Relaxed structures from a DFT study of these cases:
- Mo vacancy in Al8Mo3 (C2/m)
- Al vacancy in Al8Mo3 (C2/m)
- Mo on Al's site in Al8Mo3 (C2/m)
- interstitial Mo in Al8Mo3 (C2/m)
- interstitial Al in Al8Mo3 (C2/m)
- Al on Mo's site in Al8Mo3 (C2/m)

They can include metastable forms and reference structures, such as a clean host or a free molecule. Learned potentials proposed many of the starting structures, and made any amorphous part.

A periodic cell (Al160Mo61), relaxed in r2SCAN:
221
Lattice="-6.4852 9.0841 9.8463 6.4852 9.0841 -9.8463 -11.8624 9.0841 -9.8419" pbc="T T T"
Mo -6.838 18.168 -16.396
Al -5.011 16.351 -15.182
Al -7.539 15.875 -14.36
Al -7.539 20.462 -14.36
Al -3.026 14.526 -14.342
Al -8.117 18.168 -14.261
Mo -1.167 12.72 -13.198
Mo -5.726 14.504 -13.174
Mo -5.749 18.168 -13.195
Al -3.857 12.701 -12.567
Al -3.86 16.35 -12.56
Al -8.472 14.486 -12.462
Al -8.472 21.85 -12.462
Al -8.507 18.168 -11.997
Al -1.986 10.902 -11.619
Al -6.564 12.699 -11.582
Al -1.98 14.536 -11.612
Al -6.549 16.33 -11.578
Al -6.549 20.006 -11.578
Al -4.612 10.894 -10.728
Al -9.218 12.706 -10.704
Al -0.015 12.729 -10.748
Al -4.591 14.527 -10.711
Al -4.591 18.168 -10.708
Al -9.218 23.63 -10.704
Al -9.256 16.266 -10.64
Al -9.256 20.07 -10.64
Mo 1.899 10.912 -9.868
Mo -7.284 10.897 -9.832
Mo -2.693 12.72 -9.847
Mo -7.283 14.519 -9.826
Mo -11.903 16.358 -9.751
Mo -2.687 16.35 -9.839
Mo -7.23 18.168 -9.784
Mo -11.903 19.979 -9.751
Mo -7.283 21.817 -9.826
Al -5.372 9.084 -8.954
Al 3.806 9.084 -8.974
Al -9.949 10.9 -8.951
Al -0.795 10.921 -8.994
Al -0.776 14.543 -8.965
Al -9.965 18.168 -8.962
Al -9.949 25.436 -8.951
Al -5.367 12.715 -8.947
Al -9.972 14.508 -8.91
Al -5.349 16.341 -8.935
Al -5.349 19.995 -8.935
Al -9.972 21.829 -8.91
Al 1.103 9.084 -8.197
Al -7.986 9.084 -8.066
Al -12.563 10.92 -8.114
Al -3.416 10.904 -8.09
Al -7.979 12.713 -8.058
Al 1.192 12.733 -8.109
Al -12.57 14.55 -8.072
Al -3.398 14.536 -8.072
Al -7.976 16.347 -8.051
Al -3.39 18.168 -8.064
Al -7.976 19.99 -8.051
Al -12.57 21.787 -8.072
Al -7.979 23.624 -8.058
Al -12.563 25.417 -8.114
Al -12.582 18.168 -8.02
Al -1.555 9.084 -7.17
Al -6.1 7.27 -7.106
Al 3.087 7.257 -7.119
Al -10.676 9.084 -7.125
Al -6.1 10.898 -7.106
Al 3.087 10.912 -7.119
Al -10.678 12.719 -7.094
Al -1.529 12.733 -7.138
Al -6.093 14.53 -7.094
Al -10.68 16.359 -7.103
Al -1.509 16.352 -7.106
Al -6.087 18.168 -7.095
Al -10.68 19.977 -7.103
Al -6.093 21.806 -7.094
Al -10.678 23.618 -7.094
Mo 0.33 7.248 -6.543
Mo -8.799 7.268 -6.478
Mo -4.212 9.084 -6.497
Mo -8.799 10.9 -6.478
Mo 0.33 10.92 -6.543
Mo -4.207 12.713 -6.487
Mo -13.357 12.754 -6.532
Mo -8.788 14.532 -6.473
Mo 0.375 14.528 -6.495
Mo -13.393 16.346 -6.462
Mo -4.2 16.347 -6.478
Mo -8.79 18.168 -6.473
Mo -13.393 19.99 -6.462
Mo -4.2 19.989 -6.478
Mo -8.788 21.804 -6.473
Mo -13.357 23.582 -6.532
Al 1.814 9.084 -5.658
Al 2.202 5.371 -5.379
Al -2.366 7.255 -5.355
Al -2.366 10.914 -5.355
Al 2.202 12.797 -5.379
Al -6.936 5.455 -5.325
Al -6.94 9.084 -5.329
Al -11.497 10.901 -5.335
Al -6.936 12.714 -5.325
Al -2.349 14.532 -5.33
Al -11.512 14.557 -5.327
Al -6.93 16.353 -5.324
Al -11.529 18.168 -5.317
Al -2.342 18.168 -5.328
Al -6.93 19.984 -5.324
Al -11.512 21.78 -5.327
Al -0.349 5.46 -4.527
Al -4.933 7.272 -4.51
Al -9.51 9.084 -4.499
Al -0.456 9.084 -4.519
Al -4.933 10.896 -4.51
Al -9.511 12.726 -4.496
Al -0.349 12.708 -4.527
Al -14.097 14.529 -4.503
Al -4.924 14.527 -4.504
Al -0.344 16.344 -4.505
Al -9.51 16.358 -4.505
Al -14.111 18.168 -4.493
Al -4.921 18.168 -4.505
Al -9.51 19.978 -4.505
Al -14.097 21.807 -4.503
Al -4.924 21.809 -4.504
Mo 1.674 7.357 -3.505
Mo 1.674 10.811 -3.505
Mo -3.055 5.472 -3.352
Mo -7.658 7.27 -3.351
Mo -3.086 9.084 -3.368
Mo -7.658 10.898 -3.351
Mo -3.055 12.697 -3.352
Mo -7.652 14.532 -3.352
Mo -3.065 16.344 -3.355
Mo -7.655 18.168 -3.352
Mo -3.065 19.993 -3.355
Mo 1.511 3.658 -3.346
Mo -12.211 12.748 -3.328
Mo 1.511 14.51 -3.346
Mo -12.249 16.35 -3.339
Mo -12.249 19.986 -3.339
Al -1.172 3.654 -2.719
Al -5.766 5.461 -2.731
Al -1.193 7.307 -2.712
Al -5.774 9.084 -2.729
Al -10.346 10.903 -2.714
Al -1.193 10.861 -2.712
Al -5.766 12.707 -2.731
Al -1.172 14.514 -2.719
Al -10.343 14.552 -2.72
Al -14.949 16.343 -2.723
Al -5.763 16.345 -2.734
Al -10.361 18.168 -2.728
Al -1.178 18.168 -2.732
Al -14.949 19.994 -2.723
Al -5.763 19.991 -2.734
Al 0.698 1.827 -1.773
Al -3.875 3.649 -1.777
Al 0.681 5.564 -1.806
Al -3.887 7.28 -1.762
Al -8.462 9.084 -1.757
Mo 0.731 9.084 -1.825
Al -3.887 10.888 -1.762
Al 0.681 12.605 -1.806
Al -8.466 12.716 -1.766
Al -3.875 14.519 -1.777
Al 0.698 16.341 -1.773
Al -8.471 16.35 -1.772
Al -13.072 18.168 -1.761
Al -3.879 18.168 -1.781
Al -13.049 14.553 -1.736
Al -1.915 1.821 -0.898
Al -1.911 5.473 -0.875
Al -6.505 7.273 -0.885
Al -1.904 9.084 -0.87
Al -6.505 10.895 -0.885
Al -11.077 12.726 -0.865
Al -1.911 12.695 -0.875
Al -6.501 14.523 -0.901
Al -1.915 16.347 -0.898
Al -11.097 16.358 -0.882
Al -15.688 18.168 -0.883
Al -6.511 18.168 -0.913
Mo 0 3.652 -0.013
Mo -4.593 5.461 -0.005
Mo -4.601 9.084 0.01
Mo -9.172 10.902 0.008
Mo -4.593 12.708 -0.005
Mo -9.178 14.532 0
Mo 0 14.516 -0.013
Mo -4.586 16.34 -0.021
Mo -13.769 16.355 0.015
Mo -9.182 18.168 -0.004
Al -2.674 3.642 0.866
Al -2.682 7.286 0.901
Al -7.257 9.084 0.897
Al -2.682 10.882 0.901
Al -7.261 12.709 0.881
Al -11.852 14.537 0.899
Al -2.674 14.526 0.866
Al -7.28 16.331 0.852
Al -5.293 14.52 1.738
Al -5.295 7.272 1.776
Al -5.295 10.896 1.776
Al -9.883 12.717 1.774
Al -9.902 16.348 1.756
Al -3.404 5.47 2.702
Al -7.995 10.901 2.74
Al -3.404 12.698 2.702
Al -8.015 14.519 2.708
Al -3.417 9.084 2.762
Mo -6.108 9.084 3.366
Mo -6.11 12.725 3.351
Mo -10.692 14.539 3.36
Al -4.248 7.254 4.521
Al -4.248 10.914 4.521
Al -8.834 12.72 4.516
Al -6.829 10.908 5.342
Mo -4.971 9.084 6.495
Mo -6.483 9.084 9.833

A periodic cell (Al159Mo60), relaxed in r2SCAN:
219
Lattice="-6.4852 9.0841 9.8463 6.4852 9.0841 -9.8463 -11.8624 9.0841 -9.8419" pbc="T T T"
Mo -6.876 18.155 -16.335
Al -5.032 16.351 -15.192
Al -3.023 14.534 -14.359
Al -7.609 16.351 -14.367
Al -7.616 19.98 -14.368
Mo -1.176 12.716 -13.2
Mo -5.761 14.536 -13.202
Mo -5.761 18.167 -13.202
Al -3.876 12.718 -12.578
Al -8.464 14.535 -12.58
Al -3.874 16.351 -12.58
Al -8.464 18.168 -12.58
Al -8.468 21.803 -12.581
Al -1.98 10.898 -11.608
Al -6.575 12.719 -11.617
Al -1.982 14.533 -11.61
Al -6.572 16.351 -11.614
Al -6.575 19.984 -11.617
Al -4.608 10.902 -10.731
Al -9.196 12.715 -10.734
Al -0.016 12.709 -10.731
Al -4.606 14.534 -10.733
Al -9.195 16.351 -10.733
Al -4.606 18.168 -10.733
Al -9.196 19.988 -10.734
Al -9.195 23.613 -10.724
Mo 1.895 10.888 -9.855
Mo -11.801 9.131 -9.816
Mo -2.698 9.087 -9.842
Mo -7.267 10.907 -9.843
Mo -2.687 12.718 -9.842
Mo -7.275 14.535 -9.847
Mo -2.686 16.351 -9.845
Mo -7.275 18.167 -9.847
Mo -7.267 21.796 -9.843
Mo -11.801 23.572 -9.816
Al 3.877 8.906 -9.096
Al -5.355 9.085 -8.955
Al -9.947 10.902 -8.956
Al -0.765 10.892 -8.957
Al -5.356 12.718 -8.956
Al -9.946 14.533 -8.958
Al -0.766 14.532 -8.956
Al -5.354 16.351 -8.954
Al -9.946 18.17 -8.958
Al -5.356 19.985 -8.956
Al -9.947 21.801 -8.956
Al -9.935 25.435 -8.963
Al -7.982 9.086 -8.078
Al 1.215 9.082 -8.069
Al -12.589 10.894 -8.089
Al -3.389 10.901 -8.072
Al -7.983 12.718 -8.079
Al 1.204 12.707 -8.076
Al -12.568 14.532 -8.076
Al -3.39 14.534 -8.074
Al -7.98 16.351 -8.079
Al -12.568 18.171 -8.076
Al -3.39 18.169 -8.074
Al -7.983 19.985 -8.079
Al -12.589 21.809 -8.089
Al -7.982 23.617 -8.078
Al -12.532 25.435 -8.12
Al 3.107 10.853 -7.176
Al -6.085 7.267 -7.112
Al 3.095 7.267 -7.139
Al -10.667 9.087 -7.131
Al -1.501 9.086 -7.107
Al -6.086 10.903 -7.11
Al -10.677 12.714 -7.114
Al -1.493 12.715 -7.111
Al -6.087 14.535 -7.112
Al -10.676 16.351 -7.113
Al -1.494 16.351 -7.102
Al -6.087 18.168 -7.112
Al -10.677 19.989 -7.114
Al -6.086 21.8 -7.11
Al -10.667 23.615 -7.131
Mo -8.772 7.267 -6.476
Mo 0.382 7.267 -6.478
Mo -4.198 9.086 -6.48
Mo -8.78 10.906 -6.479
Mo 0.387 10.899 -6.481
Mo -13.377 12.713 -6.488
Mo -4.201 12.717 -6.485
Mo -8.79 14.535 -6.489
Mo 0.39 14.532 -6.485
Mo -13.375 16.351 -6.485
Mo -4.204 16.351 -6.49
Mo -8.79 18.167 -6.489
Mo -13.377 19.99 -6.488
Mo -4.201 19.985 -6.485
Mo -8.78 21.797 -6.479
Mo -13.362 23.632 -6.488
Al -6.932 5.449 -5.332
Al 2.242 5.453 -5.344
Al -2.348 7.267 -5.331
Al -6.932 9.085 -5.332
Al 2.242 9.082 -5.344
Al -11.524 10.891 -5.34
Al -2.344 10.913 -5.324
Al -6.936 12.718 -5.328
Al 2.235 12.696 -5.347
Al -11.528 14.532 -5.334
Al -2.349 14.517 -5.329
Al -6.95 16.351 -5.331
Al -11.528 18.17 -5.334
Al -2.349 18.185 -5.329
Al -6.936 19.985 -5.328
Al -11.524 21.811 -5.34
Al -0.339 5.445 -4.508
Al -4.926 7.267 -4.506
Al -9.509 9.085 -4.512
Al -0.339 9.089 -4.508
Al -4.925 10.913 -4.501
Al -9.515 12.719 -4.509
Al -0.352 12.774 -4.47
Al -14.108 14.537 -4.507
Al -4.929 14.53 -4.505
Al -9.522 16.351 -4.507
Al -0.351 16.351 -4.482
Al -14.108 18.166 -4.507
Al -4.929 18.173 -4.505
Al -9.515 19.983 -4.509
Al -14.101 21.806 -4.522
Al -4.925 21.79 -4.501
Mo -3.118 16.351 -3.484
Mo 1.509 3.632 -3.362
Mo -3.076 5.447 -3.353
Mo -7.658 7.267 -3.351
Mo 1.51 7.267 -3.36
Mo -3.076 9.088 -3.353
Mo -7.661 10.903 -3.354
Mo 1.509 10.902 -3.362
Mo -12.251 12.716 -3.359
Mo -7.676 14.533 -3.364
Mo -12.251 16.351 -3.357
Mo -7.676 18.17 -3.364
Mo -12.251 19.987 -3.359
Mo -3.08 12.737 -3.35
Mo 1.512 14.546 -3.35
Mo -3.08 19.965 -3.35
Al -1.195 3.621 -2.727
Al -5.772 5.445 -2.727
Al -1.19 7.267 -2.733
Al -5.772 9.089 -2.727
Al -10.361 10.901 -2.732
Al -1.195 10.914 -2.727
Al -5.765 12.737 -2.714
Al -10.365 14.533 -2.727
Al -14.956 16.351 -2.715
Al -5.778 16.351 -2.722
Al -10.365 18.17 -2.727
Al -14.953 19.984 -2.734
Al -5.765 19.965 -2.714
Al -1.234 14.657 -2.596
Al -1.234 18.046 -2.596
Al 0.685 1.813 -1.778
Al -3.877 3.618 -1.762
Al 0.702 5.448 -1.771
Al -3.883 7.267 -1.765
Al -8.468 9.086 -1.764
Al 0.702 9.086 -1.771
Al -3.877 10.916 -1.762
Al -8.465 12.721 -1.761
Al 0.685 12.722 -1.778
Al -13.065 14.533 -1.767
Al -8.47 16.351 -1.764
Al -13.065 18.169 -1.767
Al -3.819 14.624 -1.739
Al 0.658 16.351 -1.706
Al -3.819 18.078 -1.739
Al -1.92 1.789 -0.87
Al -1.917 5.449 -0.888
Al -6.504 7.267 -0.885
Al -1.917 9.085 -0.888
Al -6.501 10.909 -0.885
Al -11.093 12.717 -0.885
Al -1.92 12.746 -0.87
Al -6.504 14.544 -0.887
Al -11.095 16.351 -0.883
Al -15.681 18.174 -0.877
Al -6.504 18.158 -0.887
Mo 0 3.641 -0.002
Mo -4.586 5.449 0.001
Mo -0.001 7.267 -0.002
Mo -4.586 9.086 0.001
Mo -9.172 10.901 0.004
Mo 0 10.894 -0.002
Mo -4.59 12.731 -0.009
Mo -9.183 14.532 0.004
Mo -13.746 16.351 0.007
Mo -4.679 16.351 0.021
Al -2.608 14.712 0.751
Al -2.67 3.633 0.879
Al -2.67 7.267 0.888
Al -7.251 9.087 0.891
Al -2.67 10.902 0.879
Al -7.251 12.727 0.889
Al -11.84 14.533 0.891
Al -7.259 16.351 0.893
Al -5.289 7.267 1.772
Al -5.281 10.912 1.77
Al -9.874 12.717 1.774
Al -5.27 14.536 1.777
Al -9.873 16.351 1.775
Al -3.4 5.448 2.736
Al -3.4 9.086 2.736
Al -7.978 10.903 2.735
Al -3.378 12.765 2.67
Al -7.986 14.533 2.739
Mo -6.095 9.087 3.361
Mo -6.099 12.719 3.366
Mo -10.684 14.533 3.366
Al -4.257 7.267 4.521
Al -4.25 10.923 4.5
Al -8.829 12.706 4.523
Al -6.837 10.845 5.377
Mo -4.973 9.072 6.496

A periodic cell (Al159Mo60), relaxed in r2SCAN:
219
Lattice="-6.4852 9.0841 9.8463 6.4852 9.0841 -9.8463 -11.8624 9.0841 -9.8419" pbc="T T T"
Mo -6.888 18.169 -16.331
Al -5.036 16.351 -15.177
Al -3.026 14.535 -14.351
Al -7.613 16.351 -14.355
Al -7.617 19.988 -14.358
Mo -1.179 12.72 -13.203
Mo -5.762 14.535 -13.202
Mo -5.762 18.167 -13.202
Al -3.872 12.722 -12.569
Al -8.46 14.536 -12.577
Al -3.867 16.351 -12.57
Al -8.46 18.167 -12.577
Al -8.466 21.803 -12.579
Al -1.979 10.907 -11.605
Al -6.569 12.719 -11.61
Al -1.955 14.541 -11.591
Al -6.562 16.351 -11.606
Al -6.569 19.983 -11.61
Al -4.605 10.905 -10.73
Al -9.194 12.72 -10.732
Al -0.016 12.736 -10.713
Al -4.595 14.537 -10.726
Al -9.193 16.351 -10.732
Al -4.595 18.165 -10.726
Al -9.194 19.982 -10.732
Al -9.197 23.618 -10.734
Mo -2.69 9.084 -9.844
Mo -7.275 10.903 -9.842
Mo 1.896 10.9 -9.838
Mo -2.689 12.718 -9.841
Mo -7.273 14.536 -9.843
Mo -2.677 16.351 -9.842
Mo -7.273 18.167 -9.843
Mo -7.275 21.8 -9.842
Al -5.356 9.086 -8.957
Al 3.814 9.088 -8.958
Al -9.945 10.904 -8.956
Al -0.764 10.911 -8.954
Al -5.348 12.726 -8.953
Al -9.95 14.537 -8.956
Al -9.95 18.165 -8.956
Al -5.348 19.977 -8.953
Al -9.945 21.798 -8.956
Al -9.944 25.435 -8.955
Al -0.688 14.609 -8.917
Al -5.344 16.351 -8.95
Al -7.979 9.086 -8.076
Al 1.194 9.09 -8.078
Al -12.574 10.908 -8.076
Al -3.384 10.906 -8.074
Al -7.977 12.722 -8.075
Al 1.186 12.774 -8.073
Al -12.605 14.544 -8.093
Al -3.346 14.543 -8.061
Al -7.977 16.351 -8.076
Al -12.605 18.159 -8.093
Al -3.346 18.159 -8.061
Al -7.977 19.981 -8.075
Al -12.574 21.794 -8.076
Al -7.979 23.617 -8.076
Al -12.567 25.435 -8.076
Al -6.087 7.267 -7.113
Al 3.086 7.267 -7.116
Al -10.676 9.087 -7.111
Al -1.497 9.087 -7.113
Al -6.085 10.904 -7.112
Al 3.081 10.912 -7.12
Al -10.682 12.725 -7.115
Al -1.483 12.732 -7.116
Al -6.082 14.537 -7.11
Al -10.687 16.351 -7.12
Al -1.452 16.351 -7.081
Al -6.082 18.166 -7.11
Al -10.682 19.978 -7.115
Al -6.085 21.799 -7.112
Al -10.676 23.616 -7.111
Mo -8.788 7.267 -6.488
Mo 0.389 7.267 -6.489
Mo -4.2 9.085 -6.489
Mo -8.788 10.903 -6.486
Mo 0.391 10.902 -6.488
Mo -13.377 12.723 -6.483
Mo -4.198 12.719 -6.483
Mo -8.789 14.536 -6.485
Mo -13.389 16.351 -6.493
Mo -4.203 16.351 -6.475
Mo -8.789 18.167 -6.485
Mo -13.377 19.98 -6.483
Mo -4.198 19.983 -6.483
Mo -8.788 21.799 -6.486
Mo -13.373 23.618 -6.485
Mo 0.37 14.53 -6.43
Al -6.935 5.45 -5.33
Al 2.239 5.448 -5.339
Al -2.348 7.267 -5.332
Al -6.935 9.085 -5.33
Al 2.239 9.086 -5.339
Al -11.526 10.905 -5.334
Al -2.348 10.906 -5.334
Al -6.937 12.719 -5.331
Al 2.235 12.734 -5.349
Al -11.535 14.537 -5.339
Al -2.342 14.532 -5.327
Al -6.938 16.351 -5.33
Al -11.535 18.166 -5.339
Al -2.342 18.171 -5.327
Al -6.937 19.984 -5.331
Al -11.526 21.798 -5.334
Al -0.34 5.451 -4.516
Al -4.925 7.267 -4.507
Al -9.511 9.084 -4.504
Al -0.34 9.083 -4.516
Al -4.925 10.898 -4.507
Al -9.516 12.716 -4.507
Al -0.339 12.717 -4.523
Al -14.114 14.538 -4.527
Al -4.926 14.532 -4.504
Al -9.519 16.351 -4.512
Al -0.341 16.351 -4.53
Al -14.114 18.164 -4.527
Al -4.926 18.171 -4.504
Al -9.516 19.986 -4.507
Al -14.103 21.799 -4.512
Al -4.925 21.805 -4.507
Mo 1.513 3.636 -3.362
Mo -3.071 5.454 -3.37
Mo -7.663 7.267 -3.363
Mo 1.514 7.267 -3.363
Mo -3.071 9.081 -3.37
Mo -7.665 10.899 -3.357
Mo 1.513 10.898 -3.362
Mo -12.25 12.717 -3.356
Mo -3.082 12.714 -3.354
Mo -7.666 14.533 -3.354
Mo -12.253 16.351 -3.358
Mo -7.666 18.17 -3.354
Mo -12.25 19.985 -3.356
Mo -3.082 19.989 -3.354
Mo 1.51 14.529 -3.349
Mo -3.087 16.351 -3.348
Al -1.191 3.634 -2.738
Al -5.768 5.453 -2.72
Al -1.188 7.267 -2.734
Al -5.768 9.082 -2.72
Al -10.357 10.896 -2.723
Al -1.191 10.9 -2.738
Al -5.778 12.71 -2.72
Al -10.365 14.533 -2.73
Al -1.193 14.535 -2.735
Al -14.96 16.351 -2.743
Al -5.778 16.351 -2.726
Al -10.365 18.17 -2.73
Al -1.193 18.168 -2.735
Al -14.951 19.984 -2.733
Al -5.778 19.993 -2.72
Al 0.699 1.821 -1.77
Al -3.882 3.642 -1.76
Al 0.699 5.451 -1.774
Al 0.699 9.084 -1.774
Al -3.882 10.892 -1.76
Al -8.465 12.712 -1.758
Al 0.699 12.714 -1.77
Al -13.064 14.535 -1.769
Al -3.887 14.53 -1.76
Al -8.473 16.351 -1.764
Al 0.702 16.351 -1.769
Al -13.064 18.168 -1.769
Al -3.887 18.173 -1.76
Al -3.876 7.267 -1.742
Al -8.44 9.078 -1.745
Al -1.923 1.822 -0.885
Al -1.925 5.456 -0.889
Al -6.456 7.267 -0.873
Al -1.925 9.078 -0.889
Al -6.501 10.883 -0.867
Al -11.09 12.714 -0.883
Al -1.923 12.712 -0.885
Al -6.506 14.531 -0.881
Al -11.096 16.351 -0.886
Al -1.922 16.351 -0.886
Al -15.682 18.169 -0.887
Al -6.506 18.171 -0.881
Mo -0.002 0.002 0.001
Mo 0.002 3.635 -0.003
Mo -4.574 5.426 -0.035
Mo 0.006 7.267 -0.008
Mo -4.574 9.109 -0.035
Mo -9.174 10.9 0.005
Mo 0.002 10.899 -0.003
Mo -4.589 12.719 0.008
Mo -9.175 14.535 0.003
Mo -0.002 14.533 0.001
Mo -13.76 16.351 0.005
Mo -4.589 16.351 0.005
Al -2.685 3.646 0.89
Al -2.758 7.267 0.874
Al -7.174 9.009 0.929
Al -2.685 10.889 0.89
Al -7.249 12.708 0.892
Al -11.841 14.532 0.89
Al -2.671 14.531 0.889
Al -7.255 16.351 0.89
Al -5.299 10.845 1.773
Al -9.869 12.712 1.773
Al -5.291 14.529 1.768
Al -9.876 16.351 1.77
Al -3.47 5.508 2.685
Al -3.47 9.027 2.685
Al -7.968 10.887 2.731
Al -3.404 12.707 2.726
Al -7.983 14.531 2.734
Mo -6.115 9.088 3.416
Mo -6.094 12.717 3.358
Mo -10.685 14.533 3.357
Al -4.3 7.267 4.484
Al -4.25 10.884 4.497
Al -8.834 12.713 4.512
Al -6.824 10.902 5.324
Mo -4.975 9.09 6.497

A periodic cell (Al159Mo60), relaxed in r2SCAN:
219
Lattice="-6.4852 9.0841 9.8463 6.4852 9.0841 -9.8463 -11.8624 9.0841 -9.8419" pbc="T T T"
Mo -6.89 18.164 -16.338
Al -5.039 16.351 -15.175
Al -3.028 14.54 -14.35
Al -7.616 16.351 -14.355
Al -7.616 19.982 -14.356
Mo -1.177 12.727 -13.193
Mo -5.767 14.536 -13.201
Mo -5.767 18.167 -13.201
Al -3.877 12.729 -12.566
Al -8.462 14.536 -12.575
Al -3.879 16.351 -12.56
Al -8.462 18.167 -12.575
Al -8.461 21.798 -12.578
Al -1.982 10.918 -11.593
Al -6.571 12.723 -11.604
Al -1.98 14.539 -11.6
Al -6.573 16.351 -11.605
Al -6.571 19.979 -11.604
Al -4.606 10.915 -10.719
Al -9.194 12.72 -10.729
Al -0.037 12.781 -10.68
Al -4.609 14.545 -10.721
Al -9.195 16.351 -10.726
Al -4.609 18.158 -10.721
Al -9.194 19.983 -10.729
Al -9.194 23.618 -10.737
Mo 1.897 10.899 -9.854
Mo -2.728 16.351 -9.892
Mo -2.689 9.086 -9.84
Mo -7.275 10.903 -9.839
Mo -2.697 12.737 -9.824
Mo -7.282 14.536 -9.836
Mo -11.859 16.351 -9.84
Mo -7.282 18.167 -9.836
Mo -7.275 21.8 -9.839
Al -5.355 9.089 -8.954
Al 3.816 9.082 -8.968
Al -9.943 10.899 -8.958
Al -0.77 10.903 -8.959
Al -9.944 14.534 -8.951
Al -9.944 18.169 -8.951
Al -9.943 21.803 -8.958
Al -9.943 25.435 -8.961
Al -5.346 12.739 -8.944
Al -5.357 16.351 -8.933
Al -5.346 19.964 -8.944
Al -0.801 14.686 -8.834
Al -7.977 9.084 -8.076
Al 1.197 9.084 -8.085
Al -12.564 10.895 -8.082
Al -3.383 10.914 -8.068
Al -7.977 12.718 -8.071
Al 1.192 12.721 -8.084
Al -12.566 14.533 -8.072
Al -7.978 16.351 -8.065
Al -12.566 18.17 -8.072
Al -7.977 19.985 -8.071
Al -12.564 21.807 -8.082
Al -7.977 23.618 -8.076
Al -12.563 25.435 -8.082
Al -3.35 14.618 -8.023
Al -3.35 18.085 -8.023
Al -6.088 7.267 -7.111
Al 3.086 7.267 -7.116
Al -10.676 9.081 -7.11
Al -1.501 9.084 -7.115
Al -6.085 10.906 -7.112
Al 3.087 10.897 -7.116
Al -10.677 12.713 -7.109
Al -1.483 12.744 -7.136
Al -6.096 14.532 -7.099
Al -10.677 16.351 -7.106
Al -6.096 18.171 -7.099
Al -10.677 19.99 -7.109
Al -6.085 21.797 -7.112
Al -10.676 23.622 -7.11
Mo -8.789 7.267 -6.49
Mo 0.386 7.267 -6.496
Mo -4.2 9.087 -6.487
Mo -8.789 10.898 -6.485
Mo 0.386 10.891 -6.494
Mo -13.365 12.707 -6.486
Mo -4.195 12.734 -6.481
Mo -8.792 14.53 -6.478
Mo 0.446 14.484 -6.453
Mo -13.36 16.351 -6.478
Mo -8.792 18.173 -6.478
Mo -13.365 19.995 -6.486
Mo -4.195 19.969 -6.481
Mo -8.789 21.805 -6.485
Mo -13.375 23.622 -6.492
Mo -4.282 16.351 -6.36
Al -2.297 14.559 -5.385
Al -2.297 18.143 -5.385
Al -6.935 5.449 -5.33
Al 2.237 5.452 -5.338
Al -2.349 7.267 -5.334
Al -6.935 9.085 -5.33
Al 2.237 9.083 -5.338
Al -11.523 10.895 -5.33
Al -2.345 10.907 -5.343
Al -6.949 12.707 -5.323
Al 2.236 12.716 -5.348
Al -11.519 14.531 -5.33
Al -6.94 16.351 -5.329
Al -11.519 18.172 -5.33
Al -6.949 19.996 -5.323
Al -11.523 21.807 -5.33
Al -0.306 16.351 -4.597
Al -0.341 5.452 -4.515
Al -4.927 7.267 -4.508
Al -9.514 9.078 -4.504
Al -0.341 9.083 -4.515
Al -4.925 10.901 -4.507
Al -9.52 12.708 -4.499
Al -0.338 12.7 -4.519
Al -14.094 14.53 -4.507
Al -4.929 14.463 -4.493
Al -9.52 16.351 -4.5
Al -14.094 18.173 -4.507
Al -4.929 18.239 -4.493
Al -9.52 19.994 -4.499
Al -14.101 21.805 -4.51
Al -4.925 21.802 -4.507
Mo 1.513 3.639 -3.357
Mo -3.073 5.452 -3.356
Mo -7.66 7.267 -3.356
Mo 1.512 7.267 -3.358
Mo -3.073 9.082 -3.356
Mo 1.513 10.896 -3.357
Mo -3.075 12.714 -3.367
Mo 1.519 14.532 -3.356
Mo -3.088 16.351 -3.442
Mo -3.075 19.988 -3.367
Mo -7.662 10.892 -3.347
Mo -12.246 12.712 -3.348
Mo -7.667 14.524 -3.345
Mo -12.243 16.351 -3.349
Mo -7.667 18.179 -3.345
Mo -12.246 19.991 -3.348
Al -1.183 14.538 -2.758
Al -5.793 16.351 -2.755
Al -1.183 18.164 -2.758
Al -1.187 3.639 -2.732
Al -5.772 5.454 -2.725
Al -1.185 7.267 -2.733
Al -5.772 9.08 -2.725
Al -10.362 10.89 -2.72
Al -1.187 10.895 -2.732
Al -5.787 12.69 -2.691
Al -10.36 14.526 -2.719
Al -14.945 16.351 -2.733
Al -10.36 18.177 -2.719
Al -14.947 19.989 -2.731
Al -5.787 20.012 -2.691
Al 0.705 1.818 -1.774
Al -3.889 3.642 -1.763
Al 0.703 5.452 -1.767
Al -3.885 7.267 -1.761
Al -8.466 9.079 -1.754
Al 0.703 9.082 -1.767
Al -3.889 10.893 -1.763
Al 0.705 12.717 -1.774
Al -13.057 14.531 -1.762
Al -3.874 14.537 -1.787
Al -8.483 16.351 -1.767
Al 0.701 16.351 -1.785
Al -13.057 18.171 -1.762
Al -3.874 18.165 -1.787
Al -8.468 12.7 -1.746
Al -1.919 1.813 -0.897
Al -1.92 5.456 -0.882
Al -6.506 7.267 -0.875
Al -1.92 9.079 -0.882
Al -11.091 12.704 -0.873
Al -1.919 12.721 -0.897
Al -6.505 14.538 -0.888
Al -11.094 16.351 -0.881
Al -1.923 16.351 -0.908
Al -15.679 18.169 -0.89
Al -6.505 18.165 -0.888
Al -6.522 10.837 -0.834
Mo 0 3.632 -0.003
Mo -4.575 5.46 0.011
Mo -4.575 9.075 0.011
Mo -9.182 10.881 0.023
Mo 0 10.903 -0.003
Mo -4.588 12.72 -0.008
Mo -9.175 14.532 0.006
Mo -0.004 14.539 -0.012
Mo -13.759 16.351 0.005
Mo -4.588 16.351 -0.016
Mo -0.004 18.164 -0.012
Al -2.667 3.632 0.886
Al -2.673 7.267 0.901
Al -2.667 10.903 0.886
Al -7.256 12.715 0.887
Al -11.84 14.53 0.892
Al -2.669 14.537 0.878
Al -7.259 16.351 0.887
Al -7.286 8.933 1.013
Al -5.3 7.267 1.836
Al -5.294 10.898 1.762
Al -9.869 12.705 1.779
Al -5.288 14.535 1.761
Al -9.879 16.351 1.771
Al -3.396 5.439 2.737
Al -3.396 9.095 2.737
Al -7.968 10.874 2.711
Al -3.398 12.722 2.73
Al -7.987 14.534 2.731
Mo -6.039 9.134 3.394
Mo -6.099 12.728 3.352
Mo -10.685 14.532 3.359
Al -4.237 7.267 4.496
Al -4.249 10.902 4.499
Al -8.83 12.711 4.504
Al -6.823 10.918 5.327
Mo -4.966 9.086 6.491
